Relaxed structures from a DFT study of Zr on Ga's site at the antiphase boundary on (110) in GaAs (F-43m); after sliding sideways from the ideal structure

They can include metastable forms, forms that only their symmetry keeps from distorting, and reference structures, such as a clean host or a free molecule. Many lattices were held, and may come from another functional. Learned potentials proposed many of the starting structures, and made any amorphous part.

A periodic cell with the fault and a point defect at one site (108 As, 107 Ga and 1 Zr atoms, charge +1), relaxed in r2SCAN:
216
Lattice="0 11.3437 0 -12.0318 0 0 0 0 36.1827" pbc="T T T"
Ga -10.026 3.002 0.937
Ga -6.016 2.993 0.937
Ga -2.006 3.002 0.937
As -8.018 4.412 0.93
As -4.015 4.412 0.93
As 0 4.417 0.937
Ga -10.023 8.675 0.941
Ga -6.016 8.68 0.934
Ga -2.01 8.675 0.941
As -8.022 10.093 0.933
As -4.01 10.093 0.933
As 0 10.089 0.928
Ga -8.016 0.155 2.93
Ga -4.017 0.155 2.93
Ga -0.001 0.182 2.901
Ga -8.003 5.84 2.911
Ga -4.03 5.84 2.911
Ga -0.001 5.836 2.927
As -10.017 7.239 2.949
As -2.015 7.239 2.949
As -10.018 1.581 2.961
As -6.016 1.576 2.961
As -2.015 1.581 2.961
As -6.016 7.27 2.952
Ga -9.997 3.08 4.908
Ga -2.035 3.08 4.908
As -0.001 4.443 4.941
As -7.993 4.462 4.929
As -4.04 4.462 4.929
As -0.001 10 4.866
As -8.015 10.103 4.944
As -4.018 10.103 4.944
Ga -6.016 3.011 4.954
Ga -9.97 8.632 4.967
Ga -2.063 8.632 4.967
Ga -6.016 8.679 4.969
Zr 0 0.211 6.922
As -6.016 1.506 6.942
As -9.848 1.635 6.95
As -2.184 1.635 6.949
As -6.016 7.17 6.948
As -10.018 7.149 6.954
As -2.014 7.149 6.954
Ga -7.964 0.002 7.063
Ga -4.069 0.002 7.063
Ga -8.01 5.701 7.055
Ga -4.022 5.701 7.055
Ga -0.001 5.706 7.051
Ga -7.996 4.231 8.971
Ga -4.037 4.231 8.971
Ga 0 4.229 8.958
Ga -0.001 9.803 8.978
Ga -8.02 9.869 8.972
Ga -4.013 9.869 8.972
As -6.016 2.74 9.062
As -10.014 2.786 9.104
As -2.019 2.786 9.104
As -10.007 8.39 9.067
As -6.016 8.415 9.061
As -2.026 8.39 9.068
Ga -6.016 1.226 11.039
Ga -6.017 6.914 11.049
As -0.001 11.151 11.05
Ga -10.026 1.217 11.051
Ga -2.007 1.217 11.051
As -8.008 5.491 11.072
As -4.025 5.491 11.072
As 0 5.491 11.061
Ga -10.017 6.886 11.052
Ga -2.015 6.886 11.052
As -8.02 11.158 11.057
As -4.013 11.158 11.057
As -10.027 2.668 13.035
As -6.016 2.662 13.035
As -2.005 2.669 13.035
As -10.025 8.341 13.033
As -6.016 8.348 13.041
As -2.008 8.341 13.032
Ga -8.017 4.08 13.071
Ga -4.016 4.08 13.071
Ga 0 4.084 13.066
Ga -8.022 9.76 13.068
Ga -4.01 9.76 13.068
Ga 0 9.753 13.069
Ga -10.027 1.249 15.054
Ga -6.016 1.246 15.054
Ga -2.005 1.249 15.054
As -8.021 5.504 15.058
As -4.011 5.504 15.058
As 0 5.505 15.055
Ga -10.027 6.92 15.051
Ga -6.016 6.92 15.052
Ga -2.005 6.92 15.051
As -8.023 11.177 15.059
As -4.009 11.177 15.059
As 0 11.177 15.057
As -10.027 2.67 17.055
As -6.016 2.669 17.054
As -2.005 2.67 17.055
Ga -8.021 4.086 17.06
Ga -4.011 4.086 17.06
Ga 0 4.086 17.058
As -10.027 8.34 17.054
As -6.016 8.34 17.055
As -2.006 8.34 17.054
Ga -8.022 9.756 17.059
Ga -4.01 9.756 17.059
Ga 0 9.756 17.058
Ga -10.027 1.249 19.067
Ga -2.005 1.249 19.067
Ga -6.016 1.25 19.067
As -8.021 5.507 19.052
As -4.011 5.507 19.052
As 0 5.507 19.051
Ga -10.027 6.921 19.067
Ga -6.016 6.922 19.068
Ga -2.005 6.921 19.067
As -8.021 11.178 19.05
As -4.011 11.179 19.05
As 0 11.178 19.05
Ga -8.021 4.088 21.049
Ga -4.011 4.088 21.049
Ga 0 4.087 21.049
Ga -8.021 9.76 21.049
Ga -4.011 9.76 21.049
Ga 0 9.759 21.049
As -10.027 2.672 21.073
As -6.016 2.673 21.074
As -2.005 2.672 21.073
As -10.026 8.344 21.073
As -6.016 8.345 21.074
As -2.006 8.345 21.073
As -8.022 5.495 23.046
As -4.01 5.495 23.046
As 0 5.495 23.046
As -8.022 11.167 23.046
As -4.01 11.167 23.046
As 0 11.167 23.046
Ga -10.027 1.232 23.073
Ga -6.016 1.232 23.073
Ga -2.005 1.232 23.073
Ga -10.027 6.904 23.073
Ga -6.016 6.904 23.073
Ga -2.005 6.904 23.073
As -10.026 2.757 25.036
As -6.016 2.757 25.036
As -2.006 2.757 25.036
As -10.026 8.429 25.036
As -6.016 8.429 25.036
As -2.006 8.429 25.036
Ga -8.021 4.211 25.142
Ga -4.011 4.211 25.142
Ga 0 4.211 25.142
Ga -8.021 9.883 25.142
Ga -4.011 9.883 25.142
Ga 0 9.882 25.142
Ga -8.021 0.044 27.029
Ga -4.011 0.044 27.029
Ga 0 0.044 27.029
Ga -8.021 5.716 27.029
Ga -4.011 5.716 27.029
Ga 0 5.716 27.029
As -10.026 1.498 27.137
As -6.016 1.498 27.137
As -2.005 1.498 27.137
As -10.026 7.169 27.137
As -6.016 7.17 27.137
As -2.005 7.169 27.137
Ga -10.026 3.022 29.098
Ga -6.016 3.021 29.098
Ga -2.005 3.022 29.098
As -8.021 4.431 29.126
As -4.011 4.431 29.126
As 0 4.431 29.126
Ga -10.026 8.694 29.099
Ga -6.016 8.694 29.098
Ga -2.005 8.694 29.098
As -8.021 10.103 29.126
As -4.011 10.103 29.126
As 0 10.103 29.126
Ga -8.021 0.165 31.123
Ga -4.01 0.165 31.123
Ga 0 0.166 31.122
As -10.026 1.581 31.099
As -6.016 1.58 31.099
As -2.005 1.581 31.099
Ga -8.021 5.837 31.121
Ga -4.011 5.837 31.121
Ga 0 5.838 31.122
As -10.026 7.253 31.1
As -6.016 7.253 31.098
As -2.005 7.253 31.099
Ga -10.027 3.005 33.103
Ga -6.016 3.002 33.104
Ga -2.005 3.005 33.103
As -8.021 4.418 33.121
As -4.011 4.418 33.121
As 0 4.419 33.122
Ga -10.026 8.673 33.106
Ga -6.016 8.673 33.104
Ga -2.006 8.673 33.106
As -8.021 10.088 33.122
As -4.01 10.088 33.122
As 0 10.088 33.122
Ga -8.023 0.166 35.111
Ga -4.009 0.166 35.112
Ga 0 0.17 35.108
As -10.026 1.584 35.117
As -6.016 1.579 35.116
As -2.006 1.584 35.117
Ga -8.021 5.837 35.113
Ga -4.011 5.837 35.113
Ga 0 5.838 35.115
As -10.027 7.254 35.122
As -6.016 7.255 35.119
As -2.005 7.254 35.122

A periodic cell with the fault and a point defect at one site (108 As, 107 Ga and 1 Zr atoms, charge +1), relaxed in r2SCAN:
216
Lattice="0 11.3437 0 -12.0318 0 0 0 0 36.1827" pbc="T T T"
Ga -10.032 3.029 0.948
Ga -2 3.029 0.948
Ga -6.016 8.712 0.935
As -8.027 10.113 0.942
As -4.005 10.112 0.942
Ga -6.016 3.051 0.964
As -8.035 4.46 0.963
As -3.997 4.46 0.962
As 0 4.453 0.955
Ga -10.042 8.707 0.98
Ga -1.991 8.707 0.98
As 0 10.138 1.054
Ga -8.018 0.176 2.936
Ga -4.015 0.176 2.936
Ga -8.037 5.913 2.937
Ga -3.996 5.913 2.937
Ga -0.001 5.893 2.936
As -6.016 7.293 2.946
As -10.028 1.584 2.954
As -6.017 1.59 2.955
As -2.005 1.584 2.954
As -10.053 7.337 3.032
As -1.979 7.337 3.032
Ga -0.001 0.161 3.132
Ga -6.017 3.015 4.94
Ga -9.993 3.1 4.858
Ga -2.041 3.1 4.857
As -0.001 4.448 4.919
As -7.988 4.471 4.91
As -4.046 4.471 4.909
As -8.019 10.1 4.934
As -4.015 10.1 4.934
Ga -6.017 8.684 4.959
Ga -10.101 8.798 5.055
Ga -1.933 8.798 5.056
As -0.001 10.343 5.361
As -9.842 1.573 6.82
As -2.194 1.573 6.82
As -6.018 1.501 6.932
As -10.016 7.142 6.924
As -2.02 7.142 6.923
As -6.018 7.164 6.938
Ga -8.015 5.701 7.017
Ga -4.021 5.701 7.017
Ga -0.002 5.706 7.018
Ga -7.954 11.333 7.035
Ga -4.082 11.333 7.035
Zr -0.002 0.631 7.813
Ga -0.003 9.55 8.826
Ga -7.986 4.224 8.929
Ga -4.05 4.224 8.929
Ga -0.002 4.207 8.904
Ga -8.023 9.857 8.948
Ga -4.015 9.857 8.948
As -10.02 2.723 9.01
As -6.018 2.723 9.048
As -2.016 2.723 9.011
As -9.963 8.304 9.069
As -2.075 8.303 9.069
As -6.019 8.401 9.051
As -0.004 11.157 10.88
Ga -10.009 1.206 11.018
Ga -6.02 1.21 11.027
Ga -2.03 1.205 11.018
As -0.004 5.436 11.036
Ga -10.013 6.823 11.049
Ga -2.026 6.823 11.049
Ga -6.02 6.881 11.024
As -8.017 11.134 11.04
As -4.022 11.134 11.04
As -8.005 5.44 11.056
As -4.034 5.44 11.057
As -10.03 2.645 13.012
As -6.02 2.628 13.034
As -2.01 2.645 13.012
As -10.029 8.319 12.997
As -6.02 8.317 13.019
As -2.01 8.319 12.997
Ga -0.004 9.731 12.966
Ga -8.014 4.048 13.064
Ga -4.025 4.048 13.064
Ga -0.004 4.055 13.052
Ga -8.021 9.736 13.051
Ga -4.018 9.736 13.05
Ga -10.03 1.223 15.029
Ga -2.01 1.223 15.028
As -8.03 5.489 15.039
As -4.01 5.489 15.039
As -0.004 5.485 15.036
Ga -10.037 6.91 15.034
Ga -6.02 6.9 15.04
Ga -2.003 6.909 15.034
As -8.028 11.15 15.045
As -4.012 11.149 15.045
As -0.004 11.149 14.981
Ga -6.02 1.217 15.051
As -10.033 2.649 17.033
As -2.007 2.648 17.033
As -6.02 2.655 17.042
Ga -8.029 4.071 17.046
Ga -4.011 4.07 17.046
Ga -0.004 4.069 17.045
As -10.033 8.324 17.04
As -6.02 8.322 17.043
As -2.007 8.323 17.039
Ga -0.004 9.742 17.014
Ga -8.026 9.738 17.052
Ga -4.014 9.738 17.052
As -8.027 5.492 19.04
As -4.012 5.492 19.04
As -0.004 5.489 19.04
As -8.025 11.166 19.041
As -4.015 11.166 19.041
As -0.004 11.163 19.018
Ga -10.031 1.237 19.054
Ga -6.019 1.24 19.061
Ga -2.008 1.236 19.054
Ga -10.033 6.908 19.06
Ga -6.02 6.907 19.061
Ga -2.007 6.908 19.059
Ga -8.025 4.079 21.045
Ga -4.012 4.079 21.045
Ga -0.003 4.077 21.046
Ga -8.024 9.751 21.045
Ga -4.014 9.751 21.045
Ga -0.003 9.752 21.033
As -10.03 2.66 21.064
As -6.019 2.664 21.069
As -2.008 2.66 21.064
As -10.03 8.335 21.065
As -6.019 8.333 21.067
As -2.008 8.335 21.065
As -8.025 5.489 23.043
As -4.011 5.489 23.043
As -0.002 5.489 23.043
As -8.023 11.16 23.044
As -4.013 11.16 23.044
As -0.002 11.159 23.038
Ga -10.03 1.226 23.071
Ga -6.018 1.227 23.074
Ga -2.007 1.226 23.072
Ga -10.03 6.901 23.073
Ga -6.018 6.898 23.073
Ga -2.007 6.9 23.073
As -10.028 2.755 25.036
As -6.017 2.757 25.038
As -2.006 2.755 25.036
As -10.027 8.428 25.038
As -6.017 8.426 25.037
As -2.007 8.428 25.038
Ga -8.023 4.211 25.146
Ga -4.011 4.211 25.146
Ga -0.001 4.211 25.146
Ga -8.022 9.883 25.147
Ga -4.013 9.883 25.147
Ga -0.001 9.883 25.146
Ga -8.021 0.048 27.036
Ga -4.012 0.048 27.036
Ga 0 0.046 27.041
Ga -8.023 5.719 27.036
Ga -4.01 5.719 27.036
Ga 0 5.72 27.035
As -10.027 1.502 27.143
As -6.016 1.505 27.144
As -2.006 1.502 27.143
As -10.027 7.176 27.145
As -6.016 7.173 27.143
As -2.005 7.176 27.146
Ga -10.028 3.031 29.108
Ga -6.016 3.033 29.11
Ga -2.004 3.031 29.108
As -8.023 4.442 29.138
As -4.009 4.442 29.138
As 0 4.443 29.137
Ga -10.027 8.704 29.113
Ga -6.016 8.702 29.106
Ga -2.004 8.704 29.113
As -8.02 10.113 29.136
As -4.011 10.113 29.136
As 0 10.115 29.149
Ga -8.02 0.179 31.135
Ga -4.01 0.179 31.135
As -10.026 1.594 31.112
As -6.015 1.597 31.114
As -2.004 1.594 31.112
Ga -8.023 5.853 31.136
Ga -4.007 5.853 31.136
Ga 0.001 5.856 31.134
As -10.026 7.273 31.121
As -6.015 7.267 31.11
As -2.004 7.273 31.121
Ga 0.001 0.177 31.157
Ga -10.029 3.022 33.116
Ga -6.015 3.025 33.121
Ga -2.002 3.021 33.116
As -8.024 4.438 33.139
As -4.007 4.438 33.139
As 0.001 4.44 33.135
Ga -10.028 8.698 33.134
Ga -6.015 8.692 33.117
Ga -2.003 8.697 33.134
As -8.019 10.112 33.139
As -4.011 10.112 33.139
As 0.001 10.116 33.177
Ga -8.019 0.196 35.13
Ga -4.012 0.196 35.13
As -10.028 1.608 35.134
As -6.015 1.62 35.143
As -2.003 1.607 35.134
Ga -8.027 5.864 35.131
Ga -4.004 5.864 35.131
Ga 0 5.863 35.128
As -6.015 7.273 35.129
Ga 0.001 0.189 35.192
As -10.031 7.284 35.152
As -2 7.284 35.153

A periodic cell with the fault and a point defect at one site (108 As, 107 Ga and 1 Zr atoms, charge +1), relaxed in r2SCAN:
216
Lattice="0 11.3437 0 -12.0318 0 0 0 0 36.1827" pbc="T T T"
Ga -10.027 3.019 0.88
Ga -6.01 2.994 0.941
Ga -2.011 2.995 0.941
As -8.014 4.418 0.926
As -4.011 4.416 0.935
As -0.008 4.418 0.926
Ga -10.027 8.674 0.935
Ga -6.003 8.671 0.927
Ga -2.018 8.672 0.927
As -8.013 10.078 0.918
As -4.011 10.098 0.928
As -0.008 10.079 0.918
Ga -7.988 0.123 2.921
Ga -4.01 0.147 2.938
Ga -0.034 0.123 2.922
As -10.027 1.532 2.873
Ga -4.01 5.83 2.928
Ga -8.006 5.878 2.886
Ga -0.014 5.878 2.885
As -6.011 1.575 2.962
As -2.01 1.576 2.962
As -10.026 7.267 2.962
As -5.999 7.272 2.956
As -2.021 7.273 2.956
As -4.01 4.442 4.948
As -7.929 4.502 4.93
As -0.091 4.502 4.929
Zr -10.025 2.984 5.029
Ga -5.973 2.993 4.973
Ga -2.047 2.993 4.974
Ga -10.026 8.686 4.978
Ga -6.015 8.686 4.977
Ga -2.005 8.687 4.977
As -12.029 10.099 4.952
As -8.023 10.099 4.952
As -4.01 10.099 4.953
As -10.026 7.171 6.95
As -6.011 1.495 6.955
As -2.008 1.495 6.955
As -6.007 7.174 6.958
As -2.014 7.175 6.957
Ga -4.01 0.03 7.058
As -10.026 1.404 7.128
Ga -8.01 5.728 7.095
Ga -4.01 5.702 7.067
Ga -0.011 5.728 7.094
Ga -7.97 11.329 7.08
Ga -0.05 11.328 7.081
Ga -8.01 4.204 8.975
Ga -4.009 4.207 8.961
Ga -0.008 4.204 8.974
Ga -8.003 9.852 8.986
Ga -4.01 9.888 8.962
Ga -0.016 9.852 8.986
As -6.011 2.747 9.063
As -2.007 2.747 9.063
As -10.025 2.763 9.149
As -10.025 8.421 9.058
As -5.998 8.411 9.073
As -2.021 8.411 9.072
Ga -6.013 1.23 11.04
Ga -2.006 1.23 11.04
Ga -10.026 6.903 11.038
Ga -6.007 6.895 11.047
Ga -2.012 6.895 11.046
Ga -10.025 1.22 11.092
As -8.019 5.495 11.061
As -4.01 5.481 11.06
As -0.001 5.495 11.06
As -8.018 11.162 11.06
As -4.01 11.164 11.057
As -0.002 11.162 11.06
As -6.016 2.67 13.032
As -2.004 2.67 13.032
As -10.026 8.343 13.03
As -6.013 8.342 13.034
As -2.007 8.342 13.033
As -10.026 2.676 13.061
Ga -8.018 4.089 13.068
Ga -4.01 4.082 13.067
Ga -0.002 4.088 13.067
Ga -8.018 9.756 13.066
Ga -4.01 9.761 13.064
Ga -0.001 9.756 13.065
Ga -6.015 1.249 15.049
Ga -2.003 1.25 15.049
Ga -10.026 6.923 15.048
Ga -10.025 1.248 15.066
As -8.02 5.509 15.057
As -4.01 5.506 15.055
As 0 5.509 15.056
Ga -6.014 6.922 15.05
Ga -2.006 6.923 15.05
As -8.02 11.177 15.056
As -4.009 11.179 15.054
As 0.001 11.177 15.056
As -10.026 2.672 17.062
As -6.015 2.67 17.052
As -2.004 2.671 17.052
Ga -8.02 4.087 17.057
Ga -4.01 4.087 17.056
Ga 0 4.087 17.056
As -10.026 8.342 17.052
As -6.014 8.343 17.053
As -2.006 8.343 17.053
Ga -8.02 9.757 17.056
Ga -4.01 9.76 17.056
Ga 0 9.758 17.056
As -8.02 5.509 19.048
As -4.01 5.508 19.048
As 0 5.508 19.048
As -8.021 11.18 19.048
As -4.011 11.181 19.047
As 0 11.179 19.048
Ga -10.027 1.25 19.069
Ga -6.016 1.252 19.064
Ga -2.005 1.251 19.063
Ga -10.026 6.923 19.063
Ga -6.015 6.923 19.064
Ga -2.005 6.923 19.064
Ga -8.021 4.089 21.045
Ga -4.011 4.089 21.045
Ga 0 4.089 21.045
Ga -8.021 9.76 21.045
Ga -4.011 9.762 21.044
Ga 0 9.76 21.045
As -10.027 2.674 21.073
As -6.016 2.674 21.071
As -2.005 2.674 21.07
As -10.026 8.346 21.069
As -6.015 8.346 21.071
As -2.006 8.346 21.07
As -8.021 5.496 23.042
As -4.011 5.496 23.042
As -0.001 5.497 23.042
As -8.022 11.167 23.042
As -4.011 11.168 23.042
As 0 11.168 23.042
Ga -10.027 1.233 23.07
Ga -6.016 1.232 23.068
Ga -2.005 1.233 23.068
Ga -10.027 6.905 23.068
Ga -6.016 6.904 23.068
Ga -2.006 6.905 23.068
As -10.026 2.758 25.031
As -6.016 2.758 25.031
As -2.006 2.758 25.031
As -10.026 8.43 25.031
As -6.016 8.43 25.031
As -2.006 8.43 25.031
Ga -8.021 4.212 25.137
Ga -4.011 4.211 25.137
Ga 0 4.211 25.136
Ga -8.021 9.883 25.137
Ga -4.011 9.884 25.137
Ga 0 9.883 25.136
Ga -8.022 0.045 27.023
Ga -4.011 0.045 27.023
Ga -0.001 0.045 27.023
Ga -8.022 5.717 27.023
Ga -4.011 5.716 27.023
Ga -0.001 5.717 27.022
As -10.028 1.498 27.131
As -6.017 1.499 27.132
As -2.006 1.499 27.132
As -10.027 7.17 27.132
As -6.016 7.17 27.132
As -2.006 7.17 27.132
Ga -10.027 3.024 29.088
Ga -6.016 3.023 29.092
Ga -2.006 3.023 29.092
As -8.021 4.432 29.12
As -4.011 4.431 29.121
As -0.001 4.432 29.12
Ga -10.027 8.695 29.092
Ga -6.016 8.694 29.091
Ga -2.007 8.695 29.091
As -8.021 10.102 29.12
As -4.011 10.104 29.12
As -0.001 10.103 29.12
Ga -8.021 0.164 31.115
Ga -4.011 0.166 31.116
Ga -0.002 0.165 31.115
As -10.027 1.579 31.086
As -6.017 1.58 31.094
As -2.006 1.581 31.094
Ga -8.022 5.839 31.114
Ga -4.011 5.838 31.116
Ga -0.001 5.84 31.114
As -10.027 7.254 31.094
As -6.016 7.253 31.093
As -2.007 7.254 31.093
Ga -10.027 3.006 33.082
Ga -6.017 3.002 33.098
Ga -2.006 3.003 33.097
As -8.021 4.418 33.113
As -4.011 4.416 33.115
As -0.001 4.419 33.113
Ga -10.027 8.674 33.1
Ga -6.015 8.673 33.098
Ga -2.007 8.675 33.097
As -8.021 10.088 33.116
As -4.012 10.091 33.117
As -0.001 10.089 33.116
Ga -8.016 0.166 35.104
Ga -4.01 0.169 35.106
Ga -0.005 0.168 35.105
As -10.026 1.579 35.089
As -6.015 1.585 35.114
As -2.006 1.586 35.114
Ga -8.02 5.839 35.102
Ga -4.011 5.831 35.108
Ga -0.003 5.84 35.103
As -10.027 7.253 35.116
As -6.013 7.251 35.11
As -2.01 7.252 35.11

A periodic cell with the fault and a point defect at one site (108 As, 107 Ga and 1 Zr atoms, charge +1), relaxed in r2SCAN:
216
Lattice="0 11.3437 0 -12.0318 0 0 0 0 36.1827" pbc="T T T"
Ga -10.007 3.035 0.906
Ga -6.014 2.984 0.942
Ga -2.02 3.035 0.906
As -12.03 4.423 0.941
As -8 4.429 0.932
As -4.028 4.429 0.932
Ga -9.985 8.622 0.937
Ga -2.044 8.621 0.937
Ga -6.014 8.658 0.949
As -12.03 10.012 0.856
As -8.015 10.083 0.936
As -4.013 10.083 0.936
Ga -7.976 0.13 2.948
Ga -4.053 0.13 2.948
Ga -12.03 5.826 2.949
Ga -8.01 5.825 2.945
Ga -4.018 5.825 2.945
Zr -12.03 0.17 2.975
As -6.014 1.584 2.976
As -9.913 1.665 2.978
As -2.116 1.666 2.978
As -10.02 7.236 2.973
As -2.008 7.236 2.973
As -6.014 7.252 2.973
Ga -6.014 3.008 4.995
Ga -10.001 3.064 5.029
Ga -2.028 3.064 5.029
As -12.03 4.437 4.96
As -7.995 4.452 4.969
As -4.033 4.452 4.969
Ga -9.973 8.63 5.003
Ga -2.055 8.63 5.003
Ga -6.014 8.678 4.986
As -8.015 10.098 4.965
As -4.014 10.098 4.965
As -12.03 9.992 5.063
As -10.018 1.501 6.957
As -6.014 1.493 6.958
As -2.01 1.501 6.957
As -10.012 7.143 6.975
As -2.017 7.143 6.975
As -6.014 7.179 6.966
Ga -8.017 0.036 7.071
Ga -4.012 0.037 7.07
Ga -12.03 0.06 7.118
Ga -12.03 5.705 7.072
Ga -7.998 5.706 7.085
Ga -4.031 5.706 7.085
Ga -12.03 4.207 8.964
Ga -8.013 4.202 8.97
Ga -4.016 4.202 8.969
Ga -12.03 9.872 8.986
Ga -8.019 9.885 8.965
Ga -4.009 9.885 8.965
As -6.014 2.743 9.067
As -10.023 2.754 9.065
As -2.005 2.754 9.064
As -10.021 8.426 9.062
As -6.014 8.433 9.068
As -2.008 8.426 9.062
Ga -10.023 1.232 11.037
Ga -6.014 1.227 11.039
Ga -2.005 1.233 11.037
Ga -10.025 6.904 11.036
Ga -6.014 6.906 11.035
Ga -2.003 6.904 11.036
As -12.03 5.495 11.053
As -8.019 5.496 11.054
As -4.009 5.496 11.054
As -12.03 11.168 11.065
As -8.021 11.165 11.057
As -4.007 11.166 11.057
As -10.025 2.676 13.028
As -6.014 2.675 13.027
As -2.004 2.676 13.028
As -10.025 8.344 13.029
As -6.014 8.346 13.028
As -2.004 8.344 13.029
Ga -12.03 4.091 13.058
Ga -8.019 4.091 13.059
Ga -4.01 4.091 13.059
Ga -12.03 9.758 13.066
Ga -8.02 9.76 13.061
Ga -4.009 9.76 13.06
Ga -10.025 1.253 15.042
Ga -6.015 1.253 15.041
Ga -2.004 1.253 15.042
Ga -10.025 6.923 15.044
Ga -6.015 6.924 15.043
Ga -2.004 6.923 15.043
As -12.03 5.509 15.05
As -8.02 5.509 15.052
As -4.009 5.509 15.051
As -12.03 11.182 15.053
As -8.02 11.181 15.051
As -4.009 11.181 15.05
As -10.026 2.672 17.047
As -6.015 2.672 17.047
As -2.004 2.672 17.047
Ga -4.01 4.088 17.05
Ga 0.001 4.088 17.049
As -10.026 8.345 17.048
As -6.015 8.345 17.046
As -2.004 8.344 17.047
Ga -8.02 9.761 17.05
Ga -4.009 9.761 17.05
Ga -8.02 4.088 17.05
Ga 0.001 9.76 17.051
As -8.02 5.51 19.043
As -4.01 5.51 19.043
As 0.001 5.509 19.043
As -8.02 11.182 19.044
As -4.01 11.181 19.043
As 0.001 11.181 19.044
Ga -10.026 1.252 19.057
Ga -6.015 1.253 19.056
Ga -2.004 1.252 19.057
Ga -10.026 6.924 19.057
Ga -6.015 6.925 19.056
Ga -2.004 6.924 19.057
Ga -8.02 4.09 21.039
Ga -4.01 4.09 21.039
Ga 0.001 4.09 21.039
Ga -8.02 9.762 21.039
Ga -4.01 9.762 21.039
Ga 0.001 9.761 21.039
As -10.025 2.675 21.066
As -6.015 2.675 21.065
As -2.005 2.675 21.065
As -10.025 8.346 21.066
As -6.015 8.347 21.065
As -2.005 8.347 21.066
As -8.021 5.496 23.038
As -4.01 5.496 23.038
As 0.001 5.496 23.039
As -8.021 11.168 23.038
As -4.01 11.168 23.038
As 0.001 11.168 23.038
Ga -10.026 1.234 23.063
Ga -6.015 1.233 23.062
Ga -2.005 1.233 23.062
Ga -10.026 6.905 23.063
Ga -6.015 6.905 23.062
Ga -2.004 6.905 23.063
As -10.025 2.757 25.028
As -6.015 2.757 25.027
As -2.004 2.757 25.027
As -10.025 8.429 25.028
As -6.015 8.429 25.027
As -2.005 8.429 25.028
Ga -8.02 4.211 25.132
Ga -4.01 4.211 25.131
Ga 0.001 4.21 25.132
Ga -8.02 9.883 25.132
Ga -4.01 9.883 25.132
Ga 0.001 9.882 25.13
Ga -8.02 0.043 27.019
Ga -4.009 0.043 27.019
Ga 0.001 0.044 27.017
Ga -8.02 5.715 27.019
Ga -4.01 5.715 27.018
Ga 0.001 5.715 27.019
As -10.025 1.497 27.129
As -6.015 1.497 27.129
As -2.004 1.497 27.128
As -10.025 7.168 27.129
As -6.015 7.169 27.128
As -2.004 7.168 27.129
Ga -10.025 3.022 29.088
Ga -6.014 3.02 29.088
Ga -2.004 3.022 29.087
As -12.03 4.43 29.119
As -8.019 4.429 29.117
As -4.009 4.43 29.117
Ga -10.024 8.691 29.088
Ga -6.014 8.692 29.088
Ga -2.004 8.691 29.089
As -12.03 10.099 29.113
As -8.02 10.1 29.118
As -4.008 10.1 29.118
Ga -12.03 0.166 31.103
Ga -8.02 0.162 31.112
Ga -4.008 0.162 31.112
As -10.024 1.579 31.09
As -6.014 1.575 31.089
As -2.004 1.579 31.09
Ga -12.03 5.834 31.115
Ga -8.018 5.834 31.113
Ga -4.01 5.834 31.113
As -10.024 7.249 31.093
As -2.004 7.249 31.093
As -6.014 7.25 31.092
Ga -10.023 2.999 33.094
Ga -6.014 2.991 33.095
Ga -2.004 2.999 33.094
As -12.029 4.414 33.118
As -8.015 4.41 33.112
As -4.012 4.409 33.112
Ga -10.02 8.67 33.097
Ga -6.014 8.672 33.095
Ga -2.008 8.67 33.097
As -12.03 10.083 33.099
As -8.019 10.088 33.116
As -4.009 10.088 33.116
Ga -12.03 0.175 35.07
Ga -8.015 0.156 35.111
Ga -4.013 0.156 35.111
As -10.018 1.579 35.114
As -6.014 1.576 35.117
As -2.009 1.579 35.114
Ga -12.029 5.831 35.111
Ga -8.004 5.829 35.1
Ga -4.023 5.829 35.1
As -10.015 7.235 35.104
As -2.012 7.235 35.104
As -6.014 7.259 35.112
